Relaxed structures: amorphous Hf64Si25Al11 oxide

A learned potential made each cell by melting and quenching, and DFT then relaxed it at 0 K.

A cell of the glass, with its volume free (Al4Hf22O68Si9), relaxed in r2SCAN+rVV10:
103
Lattice="10.8574 0 0 0 10.8574 0 0 0 10.8574" pbc="T T T"
O 1.372 4.06 0.195
O 6.112 4.608 0.241
O 7.281 7.72 0.243
O 3.832 8.055 0.416
O 3.818 2.435 0.714
O 9.893 2.784 1.002
Hf 5.196 1.109 1.063
O 8.761 5.852 1.176
O 6.064 9.848 1.289
Si 2.246 0.32 1.379
Al 2.521 3.432 1.4
Hf 10.422 4.649 1.353
Hf 8.163 9.404 1.456
O 8.91 0.462 1.598
Si 5.541 4.617 1.737
O 3.901 4.963 1.685
O 1.626 1.805 1.841
O 9.664 8.246 1.937
O 3.713 10.778 1.92
O 1.008 10.354 2.104
Hf 3.375 6.927 2.212
O 1.573 7.538 2.233
O 5.73 3.098 2.363
Hf 10.548 1.151 2.534
O 1.362 4.476 2.556
O 6.292 5.71 2.648
O 6.228 0.775 2.925
Hf 8.11 6.628 3.012
O 7.241 8.434 3.022
Hf 0.305 8.722 3.233
O 9.463 4.814 3.267
O 8.033 2.63 3.54
Hf 5.413 9.748 3.501
Si 6.482 2.245 3.563
O 4.387 7.936 3.576
O 10.56 2.524 3.928
O 10.101 10.495 3.897
O 3.078 3.402 4.116
Si 1.983 4.578 4.063
O 2.852 5.99 4.093
Si 9.271 3.471 4.175
O 9.924 7.457 4.31
O 3.952 10.79 4.524
O 5.782 2.425 4.957
O 7.684 6.28 5.026
O 1.212 9.314 5.067
O 0.879 4.697 5.226
O 6.371 9.496 5.171
Al 4.331 3.273 5.337
Hf 4.125 6.765 5.541
O 8.938 3.884 5.713
O 5.02 4.894 5.668
O 9.092 1.14 5.888
Hf 2.752 10.318 5.914
Hf 10.299 10.524 5.94
Hf 9.058 7.427 6.041
O 3.871 8.692 6.282
O 1.096 0.501 6.736
O 3.426 2.589 6.651
Hf 6.863 5.256 6.691
O 5.852 7.015 6.717
O 8.746 9.245 6.713
Hf 10.643 4.935 6.81
O 2.907 6.266 6.999
O 0.055 7.131 7.03
Hf 5.808 9.054 6.963
Hf 8.517 2.303 7.331
O 8.818 5.82 7.293
O 5.674 0.141 7.447
O 6.733 3.321 7.411
O 10.339 3.147 7.673
O 3.212 0.037 8.043
Si 3.349 2.821 8.213
O 10.54 9.864 8.238
O 1.197 4.808 8.292
Si 2.656 5.511 8.375
O 8.366 0.644 8.472
Al 0.14 8.141 8.491
Si 4.676 0.48 8.619
O 3.759 4.341 8.642
Al 8.629 9.653 8.644
O 6.957 8.885 8.658
Hf 1.276 0.227 8.895
O 4.687 2.113 8.906
O 1.973 2.291 8.878
O 6.912 5.448 8.852
O 4.397 8.404 8.89
O 1.697 8.691 9.226
O 9.447 7.822 9.266
O 8.424 3.058 9.408
Hf 6.435 3.484 9.495
Hf 0.214 3.318 9.601
O 2.7 6.424 9.692
O 10.663 1.316 9.821
Si 3.093 7.989 9.763
Hf 8.384 6.303 10.049
O 10.047 5.055 10.139
O 5.034 10.775 10.092
Hf 5.785 8.836 10.376
O 8.432 10.064 10.404
Hf 8.683 1.264 10.509
O 2.154 0.042 10.662
O 6.735 1.86 10.811

A cell of the glass, with its volume free (Al4Hf22O68Si9), relaxed in r2SCAN+rVV10:
103
Lattice="11.0075 0 0 0 11.0075 0 0 0 11.0075" pbc="T T T"
O 0.015 7.776 0.01
O 2.003 10.465 0.053
O 4.932 3.523 0.236
O 8 4.655 0.244
Hf 1.401 5.997 0.217
Hf 4.178 7.268 0.45
O 10.73 0.122 0.597
Si 7.141 7.431 0.784
O 6.115 8.7 0.807
O 0.115 4.705 0.919
O 6.04 6.191 0.892
O 3.284 5.59 1.133
O 9.02 2.739 1.192
Hf 0.635 9.285 1.172
O 4.511 10.531 1.292
O 2.174 7.901 1.5
Si 8.143 4 1.788
O 8.161 7.322 2.012
O 9.708 9.444 2.047
Hf 9.639 1.013 2.121
Si 5.338 9.419 2.245
O 0.291 2.011 2.308
O 6.707 3.5 2.347
Hf 4.548 3.829 2.273
O 2.781 3.031 2.38
O 4.513 7.975 2.43
O 7.672 0.656 2.529
O 8.923 4.92 2.846
Si 9.363 8.041 2.789
O 10.719 7.149 2.873
O 1.377 9.865 2.985
Si 1.411 2.747 3.147
O 6.637 9.352 3.186
O 5.045 2.019 3.385
Al 6.86 2.004 3.442
Hf 2.87 8.495 3.476
O 4.293 10.067 3.655
O 0.853 4.144 3.772
O 4.626 5.094 3.789
O 8.601 2.469 3.881
O 9.966 0.089 4.018
Hf 10.46 5.432 3.966
Hf 7.975 10.331 4.157
O 8.901 8.363 4.332
O 1.616 1.627 4.382
Al 4.73 0.614 4.455
O 2.802 6.7 4.797
Hf 0.777 10.729 4.759
O 6.541 0.682 4.915
Si 3.722 5.324 5.094
O 2.241 9.226 5.249
Si 8.569 3.137 5.354
O 7.032 3.641 5.502
O 2.922 3.948 5.454
O 9.571 4.416 5.585
O 10.868 6.66 5.67
O 3.736 0.911 5.882
O 8.122 9.942 6.149
O 0.052 9.323 6.196
Hf 2.115 2.365 6.3
O 8.881 1.937 6.409
Hf 1.612 7.618 6.408
O 4.595 5.444 6.505
Hf 9.341 8.327 6.471
O 0.74 0.662 6.646
O 0.498 3.221 7.074
Hf 5.93 3.946 7.149
Hf 7.328 0.513 7.223
Hf 10.634 5.076 7.425
O 1.58 5.743 7.376
O 5.854 1.967 7.513
O 3.362 7.614 7.515
O 9.237 6.645 7.637
Hf 4.266 0.48 7.843
Al 0.892 10.199 7.771
O 5.83 10.357 7.76
Hf 10.194 1.81 8.1
O 2.988 2.198 8.104
O 2.702 10.22 8.062
O 1.028 8.453 8.298
O 9.459 9.097 8.314
Hf 3.365 5.761 8.449
O 9.518 3.708 8.524
O 7.084 4.708 8.477
O 8.58 0.816 8.663
O 4.618 4.099 8.778
Al 2.789 8.599 8.887
O 0.422 0.268 9.08
O 10.758 5.679 9.519
Hf 9.7 7.545 9.466
O 4.95 6.448 9.686
O 2.283 4.579 9.854
O 2.573 7.101 9.922
O 4.175 0.775 9.97
Hf 3.359 2.87 10.016
O 10.703 2.219 10.129
Hf 6.105 4.898 10.189
O 3.943 9.096 10.206
O 7.97 7.347 10.405
Hf 9.896 3.988 10.545
Si 0.732 0.927 10.565
Si 3.683 10.548 10.916
O 1.955 1.903 10.955

A cell of the glass, with its volume free (Al4Hf22O66Si8), relaxed in r2SCAN+rVV10:
100
Lattice="10.7394 0 0 0 10.7394 0 0 0 10.7394" pbc="T T T"
O 0.478 9.65 0.079
Hf 4.833 1.972 0.243
Hf 1.078 2.739 0.536
O 9.851 3.324 0.457
O 0.897 5.206 0.586
O 2.203 7.58 0.629
O 3.14 3.073 0.834
Si 2.295 5.952 0.863
Hf 3.8 9.022 0.976
O 4.164 0.25 1.123
O 7.753 4.341 1.541
Si 0.552 10.102 1.646
O 0.435 0.986 1.76
Hf 9.877 4.887 1.925
O 8.92 6.658 1.902
O 8.218 1.648 2.213
O 5.353 2.275 2.258
O 2.755 5.672 2.409
O 10.093 9.36 2.388
O 1.967 9.596 2.355
O 0.695 3.443 2.46
Hf 3.631 3.768 2.743
O 4.728 9.191 2.807
Al 7.877 0.105 2.984
O 5.321 4.6 3.143
O 7.558 9.035 3.101
Hf 4.324 0.617 3.2
O 2.833 1.94 3.178
Hf 6.957 3.454 3.152
Hf 10.12 2.053 3.283
Hf 9.421 7.757 3.329
O 9.168 3.811 3.539
O 0.2 6.34 3.474
O 6.283 0.156 3.774
Si 6.028 8.936 3.8
O 5.863 7.241 3.922
O 9.166 0.332 4.106
Al 2.084 9.324 4.172
Hf 1.944 5.957 4.449
O 2.618 4.067 4.528
O 2.89 7.763 4.459
O 3.058 10.655 4.635
O 0.611 1.375 4.823
O 7.297 2.294 4.837
O 7.105 4.828 4.865
Si 6.799 6.399 4.942
O 4.608 1.836 5.035
O 8.267 7.176 4.994
O 0.577 9.196 5.078
Hf 2.495 2.014 5.253
O 5.594 9.295 5.389
Hf 6.164 0.858 5.849
Hf 9.959 0.074 5.878
O 0.843 6.243 6.197
Hf 4.248 7.761 6.166
O 9.692 2.701 6.341
Hf 7.924 3.515 6.335
O 3.315 6.012 6.357
O 6.202 6.842 6.407
O 8.035 0.242 6.628
O 9.547 8.915 6.612
O 2.683 8.985 6.848
O 1.795 3.273 6.912
Hf 0.72 8.132 6.949
O 2.941 1.145 7.119
Hf 8.131 7.619 7.14
O 8.308 5.418 7.237
O 6.62 2.374 7.307
O 10.724 0.619 7.668
Hf 1.964 5.244 7.735
O 5.645 0.074 7.799
Hf 10.723 2.611 8.138
O 4.644 8.337 8.119
O 10.67 4.709 8.248
Hf 3.726 10.327 8.17
Al 2.98 2.575 8.29
O 9.741 7.125 8.311
O 3.849 4.215 8.413
Si 9.343 5.563 8.527
Hf 7.51 0.807 8.583
O 0.666 9.302 8.605
O 1.719 7.008 8.685
O 7.15 8.266 8.711
O 8.745 2.533 8.795
O 5.593 6.147 9.144
Si 5.71 7.762 9.225
O 1.652 3.304 9.318
Si 10.602 10.585 9.307
O 3.805 1.411 9.373
O 8.991 10.482 9.409
Si 4.675 4.931 9.651
O 8.49 5.167 9.808
O 0.443 1.287 9.873
Al 1.57 8.393 9.857
O 2.983 9.525 9.892
O 6.745 1.561 10.329
O 5.652 3.848 10.358
Hf 7.905 3.397 10.549
O 3.537 5.552 10.629
O 5.315 8.3 10.702

A cell of the glass, with its volume free (Al4Hf22O68Si9), relaxed in r2SCAN+rVV10:
103
Lattice="10.9839 0 0 0 10.9839 0 0 0 10.9839" pbc="T T T"
Si 9.49 2.808 0.024
O 5.529 1.658 0.125
Si 6.084 0.137 0.181
Hf 5.9 3.557 0.252
O 7.184 5.318 0.275
O 0.044 8.689 0.509
O 4.844 10.152 0.637
O 9.795 4.213 0.842
O 4.25 4.613 0.857
Hf 3.689 6.633 0.868
O 1.176 2.848 1.008
O 7.452 10.955 1.024
O 9.677 1.611 1.145
O 1.741 6.335 1.089
Hf 0.709 0.997 1.698
Hf 8.634 5.71 1.723
Hf 0.838 4.577 1.793
O 3.286 8.399 1.884
Si 4.469 9.528 2.053
O 10.448 6.398 2.154
O 5.215 6.535 2.225
Hf 0.904 8.175 2.172
O 6.105 3.519 2.369
O 1.469 10.107 2.528
Hf 8.364 0.67 2.7
O 5.84 8.963 2.766
O 2.523 4.481 3.03
Hf 4.543 4.75 3.038
O 8.008 7.185 2.972
O 4.162 10.678 3.137
O 2.037 1.498 3.175
O 6.387 0.848 3.258
O 10.312 0.42 3.35
Al 6.315 7.303 3.41
O 0.269 3.53 3.456
O 8.865 4.864 3.515
O 10.328 8.648 3.509
O 1.086 6.775 3.926
O 8.289 2.305 4.008
O 6.181 5.511 4.245
Hf 9.769 6.782 4.182
Hf 2.482 10.744 4.249
Hf 6.228 2.549 4.296
O 8.162 10.265 4.265
O 4.296 3.27 4.431
Hf 2.062 2.973 4.484
O 3.683 6.445 4.484
Hf 6.03 10.214 4.524
Al 10.067 10.085 4.593
Hf 9.755 3.493 4.782
Si 2.151 6.323 5.018
O 6.126 8.11 5.032
O 1.021 9.762 5.223
O 10.511 5.282 5.409
O 3.976 9.641 5.351
O 5.562 1.069 5.577
O 2.637 1.28 5.612
O 0.348 2.536 5.764
O 2.117 4.842 5.809
Si 6.649 5.322 5.789
Hf 4.369 7.812 5.947
O 10.136 7.604 6.022
O 6.813 3.711 6.083
O 8.032 6.112 6.07
O 2.166 7.422 6.27
O 10.001 10.193 6.492
O 5.421 5.91 6.686
O 9.264 3.7 6.947
Hf 0.569 8.691 6.863
O 6.36 10.228 6.915
Si 5.529 0.675 7.174
Hf 9.759 5.836 7.203
Al 2.656 1.322 7.349
Si 2.022 4.577 7.471
O 2.267 2.999 7.685
O 4.072 0.489 7.816
O 8.988 1.469 7.843
Hf 10.861 2.6 7.78
O 0.454 4.673 7.884
O 4.767 8.06 7.855
Al 9.143 10.709 7.935
O 6.324 1.768 8.006
O 1.132 0.842 8.18
Hf 7.686 3.112 8.234
O 3.035 5.476 8.271
O 10.659 7.257 8.405
Hf 6.441 8.991 8.54
O 8.449 9.132 8.515
Hf 4.9 5.994 8.671
O 8.496 5.15 8.816
O 1.086 9.329 8.795
O 5.878 4.284 9.232
O 6.763 7.027 9.171
Si 0.791 10.815 9.447
O 10.129 10.631 9.472
O 10.446 2.73 9.717
O 6.319 10.509 9.675
Hf 10.071 8.478 9.831
Si 7.817 6.089 9.948
O 4.329 7.142 10.171
O 7.946 2.862 10.387
O 8.892 7.029 10.738
O 1.308 0.264 10.876
